Relaxed structures: Nb5Cr4Al

Films of Nb5Cr4Al were cut with (110) or (101) faces. Each has the bulk's composition, and bare surfaces. Indices refer to the conventional cell of the ordered crystal (P4/mmm). On the cubic axes of the simpler crystal in which Al and Cr aren't told apart, (110) is of the type {110} and (101) is of the type {510}. The in-plane lattice was held at the bulk's, and all atoms relaxed.

Nb5Cr4Al (P4/mmm), relaxed in PBEsol:
{"group": "P4/mmm", "cell": {"a": 3.101, "c": 15.386}, "sites": [["Al", "1d", 0.5, 0.5, 0.5], ["Cr", "2h", 0.5, 0.5, 0.099], ["Cr", "2h", 0.5, 0.5, 0.2987], ["Nb", "1a", 0, 0, 0], ["Nb", "2g", 0, 0, 0.1966], ["Nb", "2g", 0, 0, 0.3895]]}

The (110) surface of Nb5Cr4Al (P4/mmm), 8.8 Å film, relaxed in r2SCAN:
40
Lattice="15.4502 0 0 0 4.4271 0 0 0 19.5789" pbc="T T F"
Al 7.725 0 6.249
Nb 5.978 2.214 6.463
Nb 9.473 2.214 6.463
Cr 1.506 0 6.647
Cr 4.592 0 6.618
Cr 10.858 0 6.618
Cr 13.944 0 6.647
Nb 0 2.214 6.587
Nb 3.041 2.214 6.567
Nb 12.409 2.214 6.567
Nb 6.078 0 8.605
Nb 9.372 0 8.605
Nb 0 0 8.712
Nb 3.073 0 8.701
Nb 12.377 0 8.701
Cr 1.557 2.214 8.685
Cr 4.672 2.214 8.681
Al 7.725 2.214 8.667
Cr 10.778 2.214 8.681
Cr 13.894 2.214 8.685
Cr 1.557 0 10.894
Cr 4.672 0 10.898
Al 7.725 0 10.912
Cr 10.778 0 10.898
Cr 13.894 0 10.894
Nb 0 2.214 10.867
Nb 3.073 2.214 10.878
Nb 12.377 2.214 10.878
Nb 6.078 2.214 10.974
Nb 9.372 2.214 10.974
Cr 1.506 2.214 12.932
Cr 13.944 2.214 12.932
Nb 0 0 12.992
Nb 3.041 0 13.012
Nb 12.409 0 13.012
Cr 4.592 2.214 12.961
Cr 10.858 2.214 12.961
Nb 5.978 0 13.116
Nb 9.473 0 13.116
Al 7.725 2.214 13.33

The (110) surface of Nb5Cr4Al (P4/mmm), 8.8 Å film, relaxed in PBEsol:
40
Lattice="15.3858 0 0 0 4.3858 0 0 0 19.5789" pbc="T T F"
Al 7.693 0 6.245
Nb 5.951 2.193 6.51
Nb 9.435 2.193 6.51
Nb 0 2.193 6.601
Nb 3.03 2.193 6.587
Nb 12.356 2.193 6.587
Cr 1.497 0 6.69
Cr 4.562 0 6.651
Cr 10.823 0 6.651
Cr 13.889 0 6.69
Nb 6.048 0 8.603
Nb 9.338 0 8.603
Nb 0 0 8.722
Nb 3.055 0 8.712
Nb 12.331 0 8.712
Cr 1.544 2.193 8.693
Cr 4.628 2.193 8.692
Al 7.693 2.193 8.694
Cr 10.758 2.193 8.692
Cr 13.842 2.193 8.693
Cr 1.544 0 10.886
Cr 4.628 0 10.887
Al 7.693 0 10.885
Cr 10.758 0 10.887
Cr 13.842 0 10.886
Nb 0 2.193 10.857
Nb 3.055 2.193 10.867
Nb 12.331 2.193 10.867
Nb 6.048 2.193 10.976
Nb 9.338 2.193 10.976
Cr 1.497 2.193 12.889
Cr 4.562 2.193 12.928
Cr 10.823 2.193 12.928
Cr 13.889 2.193 12.889
Nb 0 0 12.978
Nb 3.03 0 12.992
Nb 12.356 0 12.992
Nb 5.951 0 13.069
Nb 9.435 0 13.069
Al 7.693 2.193 13.334

The (101) surface of Nb5Cr4Al (P4/mmm), 12.2 Å film, spin-polarized, relaxed in r2SCAN:
40
Lattice="15.7641 0 0 0 3.1304 0 0 0 24.5588" pbc="T T F"
Nb 9.507 0 6.495
Cr 1.155 1.565 6.572
Cr 4.242 1.565 6.956
Nb 12.029 0 7.108
Al 7.308 1.565 7.168
Nb 14.939 0 7.759
Cr 10.291 1.565 8.303
Nb 2.418 0 8.365
Nb 5.523 0 8.782
Cr 13.27 1.565 8.938
Nb 8.469 0 9.392
Cr 0.522 1.565 9.493
Cr 3.664 1.565 10.08
Nb 11.453 0 10.159
Nb 14.486 0 10.768
Al 6.651 1.565 10.806
Cr 9.625 1.565 11.345
Nb 1.744 0 11.357
Nb 4.639 0 11.927
Cr 12.693 1.565 11.993
Nb 8.047 0 12.632
Cr 15.758 1.565 12.566
Nb 10.942 0 13.202
Cr 3.061 1.565 13.214
Nb 13.965 0 13.791
Al 6.035 1.565 13.753
Nb 1.234 0 14.4
Cr 9.023 1.565 14.478
Cr 12.165 1.565 15.065
Nb 4.217 0 15.167
Cr 15.181 1.565 15.621
Nb 7.163 0 15.777
Nb 10.268 0 16.194
Cr 2.395 1.565 16.256
Nb 13.512 0 16.799
Al 5.378 1.565 17.391
Nb 0.658 0 17.451
Cr 8.444 1.565 17.603
Cr 11.531 1.565 17.986
Nb 3.179 0 18.064

The (101) surface of Nb5Cr4Al (P4/mmm), 12.2 Å film, spin-polarized, relaxed in PBEsol:
40
Lattice="15.6953 0 0 0 3.1013 0 0 0 24.5588" pbc="T T F"
Nb 9.545 0 6.591
Cr 1.178 1.551 6.737
Nb 12.1 0 7.197
Al 7.323 1.551 7.243
Cr 4.201 1.551 7.373
Nb 15 0 7.806
Nb 2.406 0 8.417
Cr 10.317 1.551 8.373
Nb 5.456 0 8.756
Cr 13.268 1.551 8.969
Nb 8.503 0 9.441
Cr 0.567 1.551 9.552
Nb 11.473 0 10.199
Cr 3.636 1.551 10.168
Nb 14.46 0 10.781
Al 6.626 1.551 10.775
Nb 1.736 0 11.377
Cr 9.628 1.551 11.358
Nb 4.637 0 11.926
Cr 12.654 1.551 11.989
Nb 7.994 0 12.633
Cr 15.673 1.551 12.57
Nb 10.895 0 13.182
Cr 3.003 1.551 13.201
Nb 13.866 0 13.778
Al 6.005 1.551 13.784
Nb 1.158 0 14.36
Cr 8.995 1.551 14.39
Cr 12.064 1.551 15.007
Nb 4.128 0 15.118
Cr 15.059 1.551 15.59
Nb 7.175 0 15.803
Nb 10.225 0 16.142
Cr 2.314 1.551 16.186
Nb 13.326 0 16.753
Cr 8.43 1.551 17.186
Al 5.308 1.551 17.316
Nb 0.531 0 17.362
Cr 11.453 1.551 17.822
Nb 3.086 0 17.968
